Relaxed structures: Im-3m V(111) on P-3m1 SnS2(0001)

3 cells of V(111) on 4 of SnS2(0001), with [11-2] along [11-20]; the film is strained by +0.4% and +0.4% in the plane and −0.6% along its normal. The learned potential PET-MAD placed the film on the substrate, for up to three pairs of terminations. DFT then relaxed up to 6 Å on each side of the interface, with the rest of the substrate held and the rest of the film rigid, and the same atoms of each slab alone.

The interface (S32Sn16V42), relaxed in r2SCAN+rVV10:
90
Lattice="7.3279 0 0 -3.6639 6.3461 0 0 0 48" pbc="T T F"
S 1.834 1.06 7.332
S 5.498 1.06 7.332
S 0.002 4.234 7.332
S 3.666 4.234 7.332
Sn 0.002 0.003 8.796
Sn 3.666 0.003 8.796
Sn -1.83 3.176 8.796
Sn 1.834 3.176 8.796
S 0 2.118 10.259
S 3.664 2.118 10.259
S -1.832 5.291 10.259
S 1.832 5.291 10.259
S 1.832 1.058 13.257
S 5.496 1.058 13.257
S 0 4.231 13.257
S 3.664 4.231 13.257
Sn 0 0 14.72
Sn 3.664 0 14.72
Sn -1.832 3.173 14.72
Sn 1.832 3.173 14.72
S 0 2.115 16.184
S 3.664 2.115 16.184
S -1.832 5.288 16.184
S 1.832 5.288 16.184
S 1.832 1.058 19.184
S 5.496 1.058 19.184
S 0 4.231 19.184
S 3.664 4.231 19.184
Sn 0 0 20.648
Sn 3.664 0 20.648
Sn -1.832 3.173 20.648
Sn 1.832 3.173 20.648
S 0 2.115 22.112
S 3.664 2.115 22.112
S -1.832 5.288 22.112
S 1.832 5.288 22.112
S 0.014 4.227 24.748
S 1.895 0.968 25.044
S 5.56 1.142 25.046
S 3.579 4.229 25.044
Sn 1.685 3.139 26.38
Sn -1.765 3.327 26.382
Sn 0.123 6.219 26.38
Sn -3.65 6.344 26.528
S 3.686 2.106 28.916
S -0.664 2.078 29.536
S 2.225 4.7 29.536
S -1.494 5.891 29.535
V 4.773 0.297 30.004
V 1.576 2.075 30.006
V 4.717 3.949 30
V 0.024 4.223 30.761
V -3.641 6.338 30.8
V 3.687 2.106 31.307
V -1.147 2.115 31.817
V 2.438 4.264 31.816
V -1.216 6.291 31.815
V 1.246 2.111 32.609
V -2.416 4.221 32.611
V 1.243 6.338 32.609
V 0.024 4.224 33.424
V -3.638 6.339 33.431
V 3.69 2.111 33.615
V -1.166 2.109 34.378
V 2.454 4.252 34.378
V -1.212 6.315 34.372
V 1.224 2.117 35.184
V -2.399 4.251 35.188
V 1.258 6.323 35.184
V 0.031 0.005 36
V 3.695 2.12 36
V 0.031 4.236 36
V 2.475 0.006 36.837
V -1.189 2.121 36.837
V 2.475 4.236 36.837
V 4.919 0.006 37.704
V 1.255 2.121 37.704
V -2.409 4.237 37.704
V 0.036 0.007 38.58
V 3.699 2.123 38.58
V 0.036 4.238 38.58
V 2.478 0.005 39.511
V -1.186 2.12 39.511
V 2.478 4.235 39.511
V 4.923 0.005 40.084
V 1.259 2.12 40.084
V -2.405 4.236 40.084
V 0.035 0.008 40.867
V 3.698 2.123 40.867
V 0.035 4.238 40.867

The strained slab of Im-3m V(111) alone (V42), relaxed in r2SCAN+rVV10:
42
Lattice="7.3279 0 0 -3.6639 6.3461 0 0 0 24" pbc="T T F"
V 1.247 2.097 6.818
V -2.414 4.212 6.818
V 1.249 6.329 6.818
V 3.691 2.099 7.541
V 0.027 4.214 7.541
V -3.637 6.329 7.541
V -1.195 2.099 8.179
V 2.469 4.215 8.18
V -1.195 6.33 8.18
V 1.249 2.101 9.072
V -2.415 4.216 9.072
V 1.249 6.332 9.072
V 3.693 2.105 9.925
V 0.029 4.221 9.925
V -3.635 6.336 9.925
V -1.191 2.109 10.78
V 2.473 4.225 10.78
V -1.191 6.34 10.78
V 1.251 2.109 11.635
V -2.413 4.224 11.634
V 1.251 6.34 11.634
V 0.033 0 12.418
V 3.697 2.115 12.418
V 0.033 4.23 12.418
V 2.476 0 13.255
V -1.188 2.116 13.255
V 2.476 4.231 13.255
V 4.92 0.001 14.122
V 1.256 2.116 14.122
V -2.408 4.231 14.122
V 0.037 0.002 14.998
V 3.701 2.118 14.998
V 0.037 4.233 14.998
V -1.185 2.115 15.929
V 2.479 4.23 15.929
V -1.185 6.345 15.929
V 4.925 0 16.502
V 1.261 2.115 16.502
V -2.403 4.23 16.502
V 0.036 0.002 17.284
V 3.7 2.118 17.284
V 0.036 4.233 17.284
